Relaxed crystal structures

TbNi4P2 (P42/mnm), relaxed in r2SCAN:
{"group": "P4_2/mnm", "cell": {"a": 7.065, "c": 3.575}, "sites": [["Tb", "2a", 0, 0, 0], ["Ni", "8i", 0.1625, 0.5848, 0], ["P", "4f", 0.2794, 0.2794, 0]]}

Ni6Be5Zn3 (P4/mmm), relaxed in r2SCAN:
{"group": "P4/mmm", "cell": {"a": 2.597, "c": 20.428}, "sites": [["Zn", "1a", 0, 0, 0], ["Zn", "2h", 0.5, 0.5, 0.0998], ["Ni", "2g", 0, 0, 0.1838], ["Be", "2h", 0.5, 0.5, 0.2462], ["Ni", "2g", 0, 0, 0.3106], ["Be", "2h", 0.5, 0.5, 0.3734], ["Ni", "2g", 0, 0, 0.4369], ["Be", "1d", 0.5, 0.5, 0.5]]}

Ni5Cu2Be5Zn2 (P4/mmm), relaxed in r2SCAN:
{"group": "P4/mmm", "cell": {"a": 2.594, "c": 20.222}, "sites": [["Ni", "1a", 0, 0, 0], ["Be", "2h", 0.5, 0.5, 0.0644], ["Ni", "2g", 0, 0, 0.1279], ["Be", "2h", 0.5, 0.5, 0.1928], ["Ni", "2g", 0, 0, 0.256], ["Zn", "2h", 0.5, 0.5, 0.3414], ["Cu", "2g", 0, 0, 0.4321], ["Be", "1d", 0.5, 0.5, 0.5]]}

Ni7Be4Zn2Si (P4/mmm), relaxed in r2SCAN:
{"group": "P4/mmm", "cell": {"a": 2.605, "c": 20.278}, "sites": [["Ni", "1a", 0, 0, 0], ["Be", "2h", 0.5, 0.5, 0.0637], ["Ni", "2g", 0, 0, 0.1271], ["Be", "2h", 0.5, 0.5, 0.1918], ["Ni", "2g", 0, 0, 0.2547], ["Zn", "2h", 0.5, 0.5, 0.3394], ["Ni", "2g", 0, 0, 0.4297], ["Si", "1d", 0.5, 0.5, 0.5]]}

Ni5Cu2Be5Zn2 (P4mm), relaxed in r2SCAN:
{"group": "P4mm", "cell": {"a": 2.592, "c": 20.285}, "sites": [["Ni", "1a", 0, 0, 0], ["Be", "1b", 0.5, 0.5, 0.0633], ["Ni", "1a", 0, 0, 0.1283], ["Be", "1b", 0.5, 0.5, 0.1917], ["Ni", "1a", 0, 0, 0.2561], ["Be", "1b", 0.5, 0.5, 0.32], ["Ni", "1a", 0, 0, 0.3838], ["Be", "1b", 0.5, 0.5, 0.4483], ["Ni", "1a", 0, 0, 0.5116], ["Be", "1b", 0.5, 0.5, 0.5741], ["Cu", "1a", 0, 0, 0.6437], ["Zn", "1b", 0.5, 0.5, 0.7336], ["Cu", "1a", 0, 0, 0.8235], ["Zn", "1b", 0.5, 0.5, 0.9147]]}

Ni5Cu3Be4ZnAl (P4mm), relaxed in r2SCAN:
{"group": "P4mm", "cell": {"a": 2.617, "c": 20.556}, "sites": [["Ni", "1a", 0, 0, 0], ["Be", "1b", 0.5, 0.5, 0.0617], ["Ni", "1a", 0, 0, 0.1249], ["Be", "1b", 0.5, 0.5, 0.1872], ["Ni", "1a", 0, 0, 0.2498], ["Be", "1b", 0.5, 0.5, 0.3122], ["Ni", "1a", 0, 0, 0.3746], ["Be", "1b", 0.5, 0.5, 0.4376], ["Ni", "1a", 0, 0, 0.5006], ["Al", "1b", 0.5, 0.5, 0.5795], ["Cu", "1a", 0, 0, 0.6662], ["Cu", "1b", 0.5, 0.5, 0.7493], ["Cu", "1a", 0, 0, 0.8307], ["Zn", "1b", 0.5, 0.5, 0.9173]]}

Ni5Cu4Be4Ge (P4/mmm), relaxed in r2SCAN:
{"group": "P4/mmm", "cell": {"a": 2.583, "c": 21.287}, "sites": [["Ni", "1a", 0, 0, 0], ["Be", "2h", 0.5, 0.5, 0.0615], ["Ni", "2g", 0, 0, 0.1219], ["Be", "2h", 0.5, 0.5, 0.1847], ["Ni", "2g", 0, 0, 0.2437], ["Cu", "2h", 0.5, 0.5, 0.3232], ["Cu", "2g", 0, 0, 0.4051], ["Ge", "1d", 0.5, 0.5, 0.5]]}

Ni5Cu2Be5Zn2 (P4mm), relaxed in r2SCAN:
{"group": "P4mm", "cell": {"a": 2.598, "c": 40.421}, "sites": [["Ni", "1a", 0, 0, 0], ["Be", "1b", 0.5, 0.5, 0.0316], ["Ni", "1a", 0, 0, 0.0642], ["Be", "1b", 0.5, 0.5, 0.0959], ["Ni", "1a", 0, 0, 0.1281], ["Be", "1b", 0.5, 0.5, 0.16], ["Ni", "1a", 0, 0, 0.1919], ["Be", "1b", 0.5, 0.5, 0.2238], ["Ni", "1a", 0, 0, 0.2557], ["Be", "1b", 0.5, 0.5, 0.2875], ["Ni", "1a", 0, 0, 0.3194], ["Be", "1b", 0.5, 0.5, 0.3512], ["Ni", "1a", 0, 0, 0.3831], ["Be", "1b", 0.5, 0.5, 0.4149], ["Ni", "1a", 0, 0, 0.4468], ["Be", "1b", 0.5, 0.5, 0.4788], ["Ni", "1a", 0, 0, 0.5106], ["Be", "1b", 0.5, 0.5, 0.543], ["Ni", "1a", 0, 0, 0.5747], ["Be", "1b", 0.5, 0.5, 0.6059], ["Cu", "1a", 0, 0, 0.6407], ["Zn", "1b", 0.5, 0.5, 0.6857], ["Cu", "1a", 0, 0, 0.7309], ["Zn", "1b", 0.5, 0.5, 0.7763], ["Cu", "1a", 0, 0, 0.8215], ["Zn", "1b", 0.5, 0.5, 0.8667], ["Cu", "1a", 0, 0, 0.9118], ["Zn", "1b", 0.5, 0.5, 0.9574]]}

Ni5Cu2Be5Zn2 (Pmm2), relaxed in r2SCAN:
{"group": "Pmm2", "cell": {"a": 3.662, "b": 3.657, "c": 20.384}, "sites": [["Ni", "1a", 0, 0, 0], ["Ni", "1d", 0.5, 0.5, 0.0004], ["Be", "1b", 0, 0.5, 0.063], ["Be", "1c", 0.5, 0, 0.063], ["Ni", "1a", 0, 0, 0.1277], ["Ni", "1d", 0.5, 0.5, 0.1279], ["Be", "1b", 0, 0.5, 0.1911], ["Be", "1c", 0.5, 0, 0.1911], ["Ni", "1a", 0, 0, 0.255], ["Ni", "1d", 0.5, 0.5, 0.2551], ["Be", "1b", 0, 0.5, 0.3185], ["Be", "1c", 0.5, 0, 0.3185], ["Ni", "1a", 0, 0, 0.3822], ["Ni", "1d", 0.5, 0.5, 0.3822], ["Be", "1b", 0, 0.5, 0.4464], ["Be", "1c", 0.5, 0, 0.4465], ["Ni", "1a", 0, 0, 0.5096], ["Ni", "1d", 0.5, 0.5, 0.5096], ["Be", "1b", 0, 0.5, 0.5718], ["Be", "1c", 0.5, 0, 0.5727], ["Cu", "1a", 0, 0, 0.6412], ["Cu", "1d", 0.5, 0.5, 0.6407], ["Zn", "1b", 0, 0.5, 0.7278], ["Cu", "1c", 0.5, 0, 0.7295], ["Cu", "1a", 0, 0, 0.8209], ["Zn", "1d", 0.5, 0.5, 0.8189], ["Zn", "1b", 0, 0.5, 0.9155], ["Zn", "1c", 0.5, 0, 0.9151]]}
